Relaxed crystal structures

ZnCr4TeS7 (R3m), relaxed in r2SCAN:
{"group": "R3m", "cell": {"a": 7.067, "c": 17.06}, "sites": [["Zn", "3a", 0, 0, 0], ["Cr", "3a", 0, 0, 0.6138], ["Cr", "9b", 0.1653, 0.8347, 0.4572], ["Te", "3a", 0, 0, 0.3507], ["S", "3a", 0, 0, 0.8623], ["S", "9b", 0.1783, 0.8217, 0.1992], ["S", "9b", 0.8194, 0.1806, 0.0397]]}
